Relaxed structures from a DFT study of these cases:
- an O vacancy with added N near the interface of amorphous HfO2 on amorphous InGa3Zn2O8
- an O vacancy near the interface of amorphous HfO2 on amorphous InGa3Zn2O8

They can include metastable forms and reference structures, such as a clean host or a free molecule. Learned potentials proposed many of the starting structures, and made any amorphous part.

A periodic cell (Ga30Hf40In10NO159Zn20, charge +2, net moment 1 μB), relaxed in r2SCAN:
260
Lattice="11 0 0 0 11 0 0 0 25.96" pbc="T T T"
O 6.248 8.427 0.006
Ga 0.85 4.824 0.208
O 0.624 1.333 0.398
Ga 1.795 9.362 0.564
O 4.513 5.726 0.743
O 4.284 10.989 0.662
O 10.268 5.823 0.947
O 0.458 8.111 0.867
O 3.426 8.456 0.919
Zn 4.782 1.883 1.002
In 9.74 2.443 1.101
O 7.709 9.973 1.289
Zn 7.293 0.855 1.699
O 1.827 5.529 1.669
O 7.173 5.859 1.701
Zn 7.077 7.978 1.764
In 9.797 9.807 1.81
O 1.061 10.387 1.95
Ga 1.415 1.309 2.136
O 6.232 2.621 2.142
Zn 5.716 4.571 2.091
Ga 4.501 9.776 2.095
O 3.167 2.039 2.179
Ga 0.51 6.789 2.276
O 9.01 7.785 2.323
O 0.603 3.064 2.364
O 9.337 0.859 2.458
Ga 8.885 5.622 2.528
In 3.465 6.771 2.475
O 8.904 3.734 2.556
Zn 2.637 3.851 2.705
O 5.235 8.083 2.848
O 5.779 0.06 2.971
O 1.714 7.866 3.166
O 4.244 4.908 3.383
O 3.357 10.172 3.493
Zn 7.563 2.867 3.626
O 10.582 5.822 3.56
Zn 4.072 1.019 3.699
Ga 1.511 9.676 3.726
Ga 0.161 4.092 3.871
O 10.309 9.65 3.975
O 1.168 0.783 4.055
O 8.163 6.069 4.28
In 10.082 0.807 4.486
In 9.058 7.964 4.475
Ga 6.752 10.665 4.46
O 1.892 4.294 4.568
Ga 5.458 7.896 4.701
O 7.103 8.903 4.699
O 8.02 0.999 4.92
O 3.477 6.916 4.872
O 10.243 2.981 5.016
O 6.619 3.563 5.107
O 3.686 2.007 5.243
Ga 3.466 5.065 5.162
Ga 7.204 5.209 5.537
O 1.623 9.363 5.594
O 5.882 6.452 5.72
O 5.872 0.276 5.963
In 1.903 1.281 5.98
Ga 2.769 8.066 6.095
Zn 5.069 2.91 6.153
O 4.58 8.726 6.335
O 9.734 7.932 6.446
O 10.809 0.354 6.548
Ga 7.447 1.157 6.742
Zn 0.001 9.355 6.658
Ga 10.442 3.431 6.778
O 4.072 4.535 6.841
Ga 4.747 10.418 7.098
O 1.052 2.677 7.292
O 7.919 5.236 7.265
O 10.52 5.177 7.279
O 3.042 0.073 7.376
Zn 5.675 7.283 7.402
O 9.077 2.36 7.545
O 6.298 2.346 7.58
Ga 9.107 6.649 7.597
O 2.05 7.471 7.687
O 8.301 10.81 7.78
Ga 9.915 0.694 8.177
Zn 0.959 5.92 8.164
O 7.407 7.692 8.245
In 7.669 3.644 8.645
O 5.759 10.442 8.625
Ga 4.251 4.701 8.744
O 0.4 9.84 8.662
Ga 7.437 9.475 8.841
Zn 1.889 2.635 8.933
O 4.566 6.699 8.877
Ga 2.203 10.363 8.852
Zn 5.472 1.562 9.206
O 3.822 2.913 9.195
O 10.197 6.947 9.188
Ga 2.868 7.431 9.412
O 2.397 5.497 9.525
O 6.018 4.666 9.603
O 3.452 9.213 9.568
O 1.983 0.793 9.953
O 9.943 1.094 10.018
Ga 10.71 8.684 9.974
O 7.173 2.107 10.099
O 8.938 9.397 10.123
In 6.328 6.683 10.189
O 8.877 4.223 10.351
O 6.406 8.869 10.492
Ga 9.548 5.918 10.634
O 1.349 7.808 10.591
O 1.225 3.187 10.67
Ga 4.847 9.931 10.665
O 4.847 0.748 10.83
Ga 8.334 1.032 11.017
Zn 0.515 0.341 11.051
In 3.302 2.021 11.246
O 8.158 6.9 11.212
Ga 1.874 4.888 11.255
Zn 7.265 3.553 11.557
O 10.964 5.285 11.637
Ga 7.934 8.86 11.65
In 10.391 3.057 11.708
O 3.458 4.038 11.805
O 0.061 9.562 11.815
O 5.083 6.664 11.886
O 7.671 10.791 12.2
O 8.541 2.288 12.425
O 4.473 9.392 12.381
Ga 1.13 8.06 12.467
Ga 4.737 5.047 12.558
O 10.95 1.17 12.706
O 2.094 6.298 12.81
O 2.753 0.961 12.958
O 6.22 4.08 13.018
Zn 5.639 8.073 13.171
O 0.915 3.589 13.362
O 10.567 7.406 13.367
O 7.536 8.361 13.354
Zn 10.271 10.394 13.368
Zn 3.401 10.232 13.621
Hf 0.322 5.519 13.762
Hf 7.263 0.652 14.11
Hf 1.364 1.794 14.116
O 9.419 4.571 14.132
O 2.071 8.591 14.058
O 4.257 5.214 14.412
Zn 8.883 7.531 14.43
O 5.582 1.934 14.702
Hf 3.16 6.91 14.721
O 8.873 10.553 14.678
O 4.895 7.906 14.969
O 0.524 10.844 15.027
Hf 5.666 3.927 15.086
N 9.648 5.529 15.122
O 8.292 1.955 15.329
O 6.064 10.528 15.277
O 1.539 5.719 15.374
O 2.817 2.329 15.514
O 3.236 10.485 15.544
O 0.08 2.277 15.704
O 7.257 4.81 15.804
Hf 9.853 0.713 16.057
Hf 4.488 0.939 16.144
Hf 9.071 3.705 16.127
O 7.962 7.79 16.119
Hf 1.504 9.434 16.163
Hf 6.154 8.773 16.439
O 2.669 7.627 16.633
O 10.908 7.906 16.643
O 5.211 3.826 17.047
O 10.943 4.222 17.085
Hf 1.739 2.966 17.151
Hf 0.886 6.226 17.274
O 10.172 10.296 17.455
O 5.868 1.141 17.595
O 5.469 7.108 17.558
O 9.454 1.85 17.775
Hf 6.824 5.545 17.84
Hf 9.113 8.396 17.753
O 3.393 1.803 17.894
O 8.429 4.202 17.91
O 4.928 9.631 17.919
O 7.498 9.646 17.855
O 2.073 10.059 17.89
O 2.231 4.751 18.068
O 0.92 1.779 18.535
Hf 3.7 8.018 18.476
O 8.226 6.775 18.687
Hf 5.196 2.769 18.828
Hf 10.137 3.649 19.023
O 10.795 5.714 19.001
O 1.667 7.422 18.981
Hf 10.066 0.427 19.18
Hf 6.403 10.902 19.205
Hf 2.655 0.44 19.344
O 6.084 4.656 19.456
O 10.152 8.355 19.529
O 3.849 6.41 19.719
O 6.886 2.023 19.769
O 4.598 0.886 19.969
Hf 1.814 5.55 20.046
O 3.226 9.389 20.08
O 8.385 10.759 20.062
O 0.722 10.766 20.165
O 9.861 2.043 20.43
O 0.786 3.825 20.387
O 8.929 4.495 20.386
O 4.13 3.418 20.463
Hf 9.469 6.486 20.521
Hf 0.94 8.748 20.548
O 6.128 9.729 20.899
O 2.347 1.532 21.127
Hf 4.762 5.286 21.246
Hf 7.557 3.224 21.258
O 0.435 6.75 21.306
O 8.037 7.673 21.312
Hf 0.538 2.168 21.567
O 2.685 5.578 21.832
Hf 8.093 9.617 21.789
Hf 4.365 9.025 21.89
O 10.288 9.4 21.928
Hf 4.185 1.993 22.04
O 6.662 4.897 21.998
O 5.282 7.163 22.025
O 2.274 8.432 22.15
O 6.206 2.126 22.482
O 4.238 10.944 22.525
O 9.15 5.786 22.565
O 8.696 2.778 22.878
O 4.264 3.956 22.935
Hf 7.224 6.696 22.994
O 0.496 3.414 23.115
Hf 1.632 6.765 23.143
O 0.431 0.89 23.247
O 7.122 8.741 23.44
O 8.679 10.731 23.454
Hf 9.69 4.309 23.815
Hf 10.66 10.11 23.752
O 3.171 1.697 24.008
O 0.352 8.191 24.011
O 4.245 8.901 24.019
Hf 7.093 2.212 24.401
O 0.287 5.765 24.514
O 5.778 5.965 24.473
O 3.084 6.348 24.456
Hf 3.928 10.842 24.572
O 6.077 0.316 24.682
Hf 1.278 2.151 24.689
Hf 4.139 4.477 24.828
O 8.38 6.762 24.806
O 8.026 3.981 24.967
O 1.917 10.304 24.964
Hf 7.493 9.947 25.13
O 5.429 2.999 25.412
Hf 10.169 7.335 25.416
Hf 4.62 7.451 25.389
O 10.66 3.477 25.507
O 2.321 3.799 25.486
O 9.601 9.427 25.487
Zn 7.218 5.494 25.807
O 8.211 1.327 25.866

A periodic cell (Ga30Hf40In10NO159Zn20, charge +3), relaxed in r2SCAN:
260
Lattice="11 0 0 0 11 0 0 0 25.96" pbc="T T T"
Ga 0.875 4.788 0.273
O 0.651 1.306 0.367
Ga 1.845 9.313 0.568
O 4.556 5.689 0.737
O 4.294 10.982 0.665
O 0.618 7.97 0.797
O 3.502 8.438 0.919
Zn 4.791 1.874 1.024
O 10.288 5.778 0.986
In 9.729 2.437 1.089
O 7.691 9.96 1.323
Zn 7.286 0.854 1.706
O 1.869 5.506 1.719
O 7.211 5.864 1.71
Zn 7.124 7.964 1.791
In 9.801 9.841 1.817
O 1.052 10.35 1.917
Ga 1.423 1.306 2.111
O 6.246 2.626 2.145
Zn 5.754 4.578 2.139
Ga 4.526 9.779 2.106
O 3.18 2.034 2.194
O 0.616 3.068 2.333
Ga 0.533 6.776 2.297
O 9.103 7.803 2.286
O 9.343 0.868 2.451
Ga 8.921 5.593 2.535
In 3.48 6.794 2.487
O 8.905 3.713 2.562
Zn 2.695 3.847 2.733
O 5.267 8.091 2.853
O 5.774 0.074 2.982
O 1.713 7.877 3.181
O 4.273 4.958 3.407
O 3.354 10.162 3.48
Zn 7.573 2.847 3.644
O 10.602 5.81 3.583
Zn 4.051 1.003 3.726
Ga 1.5 9.689 3.72
Ga 0.212 4.085 3.859
O 1.177 0.787 4.026
O 10.328 9.679 3.974
O 8.171 6.12 4.251
In 10.095 0.836 4.477
In 9.105 7.988 4.459
Ga 6.78 10.695 4.453
O 1.931 4.298 4.573
Ga 5.49 7.947 4.7
O 7.146 8.935 4.683
O 8.025 1.065 4.882
O 3.467 6.979 4.899
O 10.282 2.995 5.006
O 6.592 3.613 5.077
Ga 3.466 5.139 5.176
O 3.671 1.954 5.294
Ga 7.201 5.253 5.495
O 1.649 9.444 5.604
O 5.879 6.489 5.707
O 5.901 0.318 5.949
In 1.886 1.211 6.007
Zn 5.029 2.968 6.123
Ga 2.805 8.158 6.119
O 4.623 8.788 6.331
O 9.759 7.979 6.44
O 10.807 0.362 6.532
Ga 7.444 1.242 6.712
Zn 0.043 9.38 6.707
Ga 10.476 3.486 6.76
O 4.066 4.597 6.852
Ga 4.787 10.482 7.101
O 10.571 5.236 7.249
O 7.935 5.301 7.212
O 1.029 2.642 7.303
O 3.073 0.061 7.442
Zn 5.684 7.321 7.389
O 6.272 2.421 7.542
O 9.062 2.43 7.481
Ga 9.13 6.687 7.57
O 2.096 7.611 7.742
O 8.297 10.88 7.726
Ga 9.902 0.785 8.123
Zn 0.983 6.04 8.139
O 7.389 7.745 8.257
In 7.65 3.72 8.576
O 5.766 10.518 8.647
O 0.485 9.869 8.689
Ga 4.233 4.777 8.754
Ga 7.437 9.553 8.791
Zn 1.913 2.676 8.917
O 4.568 6.783 8.884
Ga 2.279 10.398 8.956
Zn 5.424 1.665 9.18
O 3.816 3 9.211
O 10.213 7.004 9.157
O 2.406 5.594 9.516
Ga 2.889 7.52 9.488
O 6.016 4.745 9.641
O 9.968 1.148 9.948
O 3.468 9.292 9.873
O 1.989 0.869 9.985
O 7.16 2.16 10.019
Ga 10.719 8.726 9.95
O 8.929 9.409 10.031
O 8.887 4.332 10.197
In 6.305 6.779 10.184
O 6.385 8.951 10.524
O 1.232 3.293 10.638
Ga 9.534 5.987 10.586
O 1.331 7.838 10.645
O 4.819 0.907 10.839
Ga 4.934 10.1 10.815
Zn 0.508 0.337 11.023
Ga 8.374 1.199 10.968
Ga 1.841 5.005 11.226
O 8.143 6.95 11.228
In 3.235 2.112 11.322
Zn 7.197 3.66 11.428
In 10.413 3.148 11.614
O 10.926 5.384 11.646
Ga 7.958 8.881 11.573
O 3.41 4.147 11.802
O 10.929 9.546 11.8
O 4.994 6.828 11.896
O 7.924 10.852 12.152
O 8.575 2.536 12.27
Ga 4.688 5.172 12.535
Ga 1.034 8.13 12.521
O 10.825 1.163 12.606
O 5.019 9.997 12.737
O 2.038 6.333 12.827
O 6.114 4.085 12.915
O 2.552 0.994 12.959
Zn 9.838 10.569 13.08
Zn 5.59 8.158 13.211
O 7.46 8.532 13.304
O 0.789 3.607 13.377
O 10.522 7.424 13.566
Zn 3.372 10.362 13.669
Hf 0.337 5.543 13.778
Hf 6.869 0.265 14.04
O 2.171 8.674 13.95
Hf 1.1 1.753 14.159
O 9.359 4.582 14.173
O 5.335 1.706 14.444
O 4.222 5.222 14.399
Zn 8.883 8.019 14.493
Hf 3.162 6.969 14.722
O 8.751 10.226 14.669
Hf 5.492 3.721 14.904
O 4.923 7.88 15
O 0.44 10.88 15.109
O 7.877 1.597 15.248
O 10.398 2.215 15.287
N 9.693 5.146 15.253
O 1.574 5.774 15.356
O 5.894 10.407 15.48
O 2.454 2.242 15.597
O 3.151 10.534 15.63
O 7.052 4.489 15.814
Hf 9.634 0.487 15.963
Hf 8.806 3.297 16.09
Hf 4.436 0.997 16.205
O 7.939 7.589 16.196
Hf 1.473 9.517 16.272
O 2.662 7.671 16.644
Hf 6.148 8.687 16.571
O 4.737 3.156 16.679
O 10.897 7.865 16.655
O 0.14 4.117 16.958
Hf 1.928 3.02 17.336
Hf 0.948 6.215 17.256
O 5.428 7.009 17.539
O 10.274 10.253 17.466
O 5.837 1.002 17.648
O 9.254 1.774 17.632
Hf 7.023 5.639 17.664
O 8.608 4.291 17.769
Hf 9.193 8.37 17.797
O 7.587 9.65 17.8
O 2.081 10.041 18.002
O 3.322 1.648 18.062
O 2.353 4.857 18.118
O 5.021 9.48 18.133
O 0.699 1.914 18.477
Hf 3.714 7.928 18.53
O 8.267 6.796 18.74
Hf 5.233 2.681 18.783
Hf 10.206 3.636 18.898
O 6.068 4.52 18.89
O 10.826 5.683 18.934
O 1.688 7.419 19.017
Hf 10.103 0.468 19.131
Hf 6.467 10.843 19.272
Hf 2.747 0.306 19.512
O 10.191 8.327 19.552
O 6.939 1.977 19.752
O 3.873 6.382 19.827
O 4.677 0.841 20.069
Hf 1.811 5.571 20.087
O 8.461 10.709 20.066
O 3.259 9.342 20.153
O 0.725 10.797 20.183
O 8.927 4.449 20.263
O 9.828 2.063 20.411
O 0.807 3.829 20.351
O 4.313 3.411 20.477
Hf 9.492 6.41 20.504
Hf 0.931 8.744 20.606
O 6.203 9.705 20.992
O 2.374 1.595 21.122
Hf 7.676 3.144 21.245
O 0.445 6.731 21.315
O 8.106 7.639 21.317
Hf 4.708 5.258 21.38
Hf 0.526 2.189 21.562
O 6.684 4.858 21.811
Hf 8.179 9.577 21.825
O 2.65 5.502 21.892
Hf 4.405 8.985 21.944
O 10.36 9.395 21.957
Hf 4.245 1.966 22.056
O 5.329 7.132 22.087
O 2.298 8.385 22.194
O 6.258 2.093 22.481
O 9.161 5.664 22.468
O 4.214 10.915 22.532
O 8.724 2.771 22.933
O 4.288 3.926 22.977
Hf 7.283 6.629 22.96
O 0.473 3.421 23.115
O 0.475 0.876 23.23
Hf 1.641 6.728 23.197
O 7.289 8.643 23.497
O 8.742 10.705 23.489
Hf 10.725 10.097 23.801
Hf 9.666 4.346 23.902
O 3.187 1.679 24.025
O 0.317 8.142 24.006
O 4.319 8.887 24.045
Hf 7.117 2.151 24.405
O 5.839 5.902 24.457
O 3.142 6.336 24.459
O 0.325 5.737 24.563
Hf 3.931 10.828 24.586
O 6.088 0.257 24.659
Hf 1.286 2.166 24.671
O 8.521 6.468 24.727
Hf 4.167 4.442 24.891
O 1.926 10.228 24.945
O 8.044 3.865 25.075
Hf 7.532 9.938 25.161
O 5.443 2.942 25.411
Hf 4.697 7.415 25.39
O 10.688 3.458 25.527
O 2.344 3.785 25.516
Hf 10.191 7.307 25.46
O 9.641 9.384 25.546
Zn 7.226 5.424 25.831
O 8.224 1.221 25.862
O 6.36 8.34 25.947

A periodic cell (Ga30Hf40In10NO159Zn20, charge +2, net moment 1 μB), relaxed in r2SCAN:
260
Lattice="11 0 0 0 11 0 0 0 25.96" pbc="T T T"
Ga 0.883 4.808 0.234
O 0.655 1.311 0.377
Ga 1.839 9.329 0.565
O 4.554 5.7 0.732
O 4.306 10.975 0.663
O 0.565 8.025 0.829
O 3.485 8.437 0.914
Zn 4.8 1.87 1.012
O 10.292 5.798 0.967
In 9.754 2.43 1.099
O 7.705 9.961 1.313
Zn 7.302 0.849 1.71
O 1.862 5.504 1.695
O 7.205 5.851 1.709
Zn 7.109 7.961 1.789
In 9.804 9.816 1.821
O 1.062 10.355 1.933
Ga 1.427 1.292 2.124
O 6.253 2.61 2.147
Zn 5.75 4.561 2.118
Ga 4.524 9.768 2.103
O 3.182 2.022 2.182
Ga 0.534 6.769 2.289
O 9.064 7.784 2.31
O 0.617 3.046 2.357
O 9.35 0.855 2.464
Ga 8.915 5.596 2.535
In 3.487 6.768 2.473
O 8.915 3.712 2.561
Zn 2.672 3.833 2.718
O 5.258 8.075 2.854
O 5.782 0.056 2.982
O 1.728 7.859 3.172
O 4.266 4.917 3.389
O 3.36 10.157 3.484
Zn 7.585 2.842 3.645
O 10.603 5.801 3.572
Zn 4.069 0.999 3.713
Ga 1.513 9.669 3.727
Ga 0.19 4.071 3.871
O 1.177 0.769 4.045
O 10.32 9.651 3.979
O 8.177 6.074 4.273
In 10.09 0.805 4.494
In 9.08 7.962 4.473
Ga 6.764 10.665 4.467
O 1.918 4.28 4.567
Ga 5.468 7.907 4.709
O 7.122 8.902 4.691
O 8.021 1.013 4.915
O 3.48 6.928 4.882
O 10.259 2.973 5.015
O 6.61 3.576 5.09
Ga 3.474 5.082 5.167
O 3.684 1.981 5.258
Ga 7.207 5.216 5.525
O 1.629 9.373 5.596
O 5.887 6.458 5.717
O 5.879 0.27 5.966
In 1.898 1.26 5.992
Zn 5.059 2.923 6.142
Ga 2.777 8.081 6.107
O 4.59 8.736 6.34
O 9.737 7.937 6.448
O 10.808 0.35 6.547
Ga 7.44 1.167 6.747
Zn 0.015 9.351 6.679
Ga 10.445 3.436 6.779
O 4.074 4.547 6.843
Ga 4.751 10.428 7.111
O 1.048 2.67 7.291
O 7.91 5.25 7.256
O 10.516 5.185 7.271
O 3.04 0.061 7.396
Zn 5.668 7.277 7.405
O 9.064 2.365 7.525
O 6.279 2.36 7.568
Ga 9.092 6.663 7.598
O 2.043 7.508 7.701
O 8.292 10.809 7.768
Ga 9.901 0.698 8.169
Zn 0.94 5.953 8.163
O 7.388 7.705 8.253
In 7.656 3.655 8.626
O 5.75 10.47 8.644
O 0.401 9.85 8.671
Ga 4.231 4.715 8.75
Zn 1.867 2.646 8.945
O 4.544 6.708 8.876
Ga 7.42 9.491 8.85
Ga 2.205 10.372 8.885
Zn 5.429 1.596 9.208
O 3.796 2.94 9.211
O 10.181 6.961 9.183
Ga 2.85 7.452 9.437
O 2.367 5.526 9.526
O 6.005 4.682 9.616
O 3.446 9.23 9.636
O 1.964 0.815 9.964
O 9.921 1.096 9.999
Ga 10.694 8.701 9.982
O 7.157 2.103 10.061
O 8.916 9.387 10.118
In 6.293 6.709 10.198
O 8.859 4.244 10.321
O 6.379 8.887 10.51
Ga 9.513 5.938 10.623
O 1.326 7.834 10.608
O 1.165 3.217 10.657
Ga 4.842 9.977 10.716
O 4.804 0.799 10.842
Ga 8.322 1.054 11.01
Zn 0.494 0.352 11.055
Ga 1.808 4.917 11.244
O 8.122 6.908 11.221
In 3.246 2.047 11.296
Zn 7.191 3.564 11.494
O 10.926 5.337 11.641
In 10.335 3.087 11.705
Ga 7.917 8.859 11.66
O 3.389 4.08 11.806
O 0.011 9.571 11.825
O 5.006 6.748 11.877
O 7.679 10.785 12.173
O 8.473 2.337 12.396
Ga 4.656 5.122 12.532
Ga 1.085 8.094 12.496
O 4.551 9.555 12.483
O 10.838 1.163 12.66
O 2.048 6.343 12.823
O 6.134 4.117 12.934
O 2.592 1.002 12.975
Zn 5.606 8.115 13.2
O 0.832 3.619 13.348
Zn 10.157 10.42 13.348
O 10.527 7.439 13.416
O 7.511 8.357 13.376
Zn 3.343 10.326 13.667
Hf 0.278 5.545 13.771
Hf 7.11 0.607 14.072
O 9.312 4.628 14.075
O 2.058 8.659 14.065
Hf 1.169 1.807 14.154
O 4.217 5.247 14.399
O 5.409 1.858 14.457
Zn 8.836 7.529 14.48
Hf 3.135 6.971 14.721
O 8.752 10.496 14.667
Hf 5.569 3.845 14.955
O 4.883 7.938 14.998
N 9.58 5.508 15.121
O 0.42 10.892 15.078
O 5.977 10.543 15.326
O 7.992 1.893 15.369
O 10.553 2.292 15.373
O 1.524 5.78 15.355
O 2.518 2.293 15.597
O 3.177 10.583 15.609
O 7.093 4.686 15.836
Hf 9.654 0.664 16.047
Hf 9.026 3.623 16.012
Hf 4.486 1.063 16.152
O 7.909 7.648 16.231
Hf 1.488 9.527 16.218
Hf 6.144 8.805 16.482
O 2.652 7.669 16.646
O 4.797 3.24 16.7
O 10.894 7.905 16.655
O 0.12 4.124 17.018
Hf 1.926 3.045 17.338
Hf 0.927 6.243 17.258
O 5.45 7.119 17.539
O 10.262 10.314 17.472
O 5.881 1.066 17.613
Hf 7.024 5.734 17.687
O 9.371 1.85 17.761
O 8.63 4.379 17.773
Hf 9.186 8.441 17.779
O 7.577 9.725 17.776
O 3.375 1.698 18.02
O 4.999 9.583 18.04
O 2.096 10.04 17.972
O 2.355 4.881 18.11
O 0.824 1.872 18.544
Hf 3.723 8 18.493
Hf 5.263 2.739 18.755
O 8.289 6.869 18.762
Hf 10.191 3.636 18.923
O 6.066 4.607 18.938
O 10.834 5.716 18.952
O 1.693 7.451 19.012
Hf 10.123 0.471 19.171
Hf 6.465 10.89 19.237
Hf 2.738 0.365 19.447
O 10.204 8.384 19.543
O 6.953 2.021 19.748
O 3.883 6.439 19.798
O 4.684 0.874 20.038
Hf 1.824 5.6 20.066
O 3.279 9.386 20.13
O 8.451 10.739 20.069
O 0.762 10.809 20.208
O 8.932 4.479 20.278
O 0.817 3.856 20.354
O 9.854 2.074 20.451
O 4.308 3.429 20.451
Hf 9.508 6.446 20.499
Hf 0.958 8.769 20.579
O 6.199 9.714 20.947
O 2.405 1.603 21.122
Hf 7.686 3.163 21.25
Hf 4.735 5.283 21.311
O 0.456 6.76 21.315
O 8.118 7.661 21.331
Hf 0.568 2.208 21.555
O 6.695 4.877 21.819
Hf 8.165 9.602 21.812
O 2.682 5.537 21.866
Hf 4.418 9.008 21.915
Hf 4.265 1.981 22.027
O 10.35 9.415 21.954
O 5.337 7.148 22.069
O 2.317 8.411 22.176
O 6.278 2.107 22.483
O 9.169 5.688 22.488
O 4.254 10.933 22.528
O 8.744 2.769 22.932
O 4.305 3.943 22.945
Hf 7.278 6.651 22.957
O 0.503 3.428 23.119
O 0.481 0.891 23.23
Hf 1.658 6.756 23.169
O 7.241 8.68 23.477
O 8.73 10.723 23.484
Hf 10.715 10.116 23.783
Hf 9.692 4.336 23.875
O 3.203 1.691 24.019
O 0.352 8.172 24.01
O 4.313 8.897 24.034
Hf 7.133 2.173 24.407
O 0.329 5.755 24.539
O 5.832 5.919 24.453
O 3.136 6.341 24.453
Hf 3.948 10.838 24.576
O 6.101 0.281 24.674
Hf 1.304 2.16 24.676
O 8.49 6.571 24.741
Hf 4.176 4.45 24.853
O 8.047 3.915 25.033
O 1.94 10.261 24.954
Hf 7.529 9.935 25.15
O 5.454 2.962 25.412
Hf 10.2 7.321 25.437
Hf 4.683 7.426 25.38
O 10.696 3.467 25.525
O 2.353 3.795 25.497
O 9.634 9.396 25.527
Zn 7.234 5.459 25.819
O 8.24 1.264 25.872
O 6.339 8.357 25.954
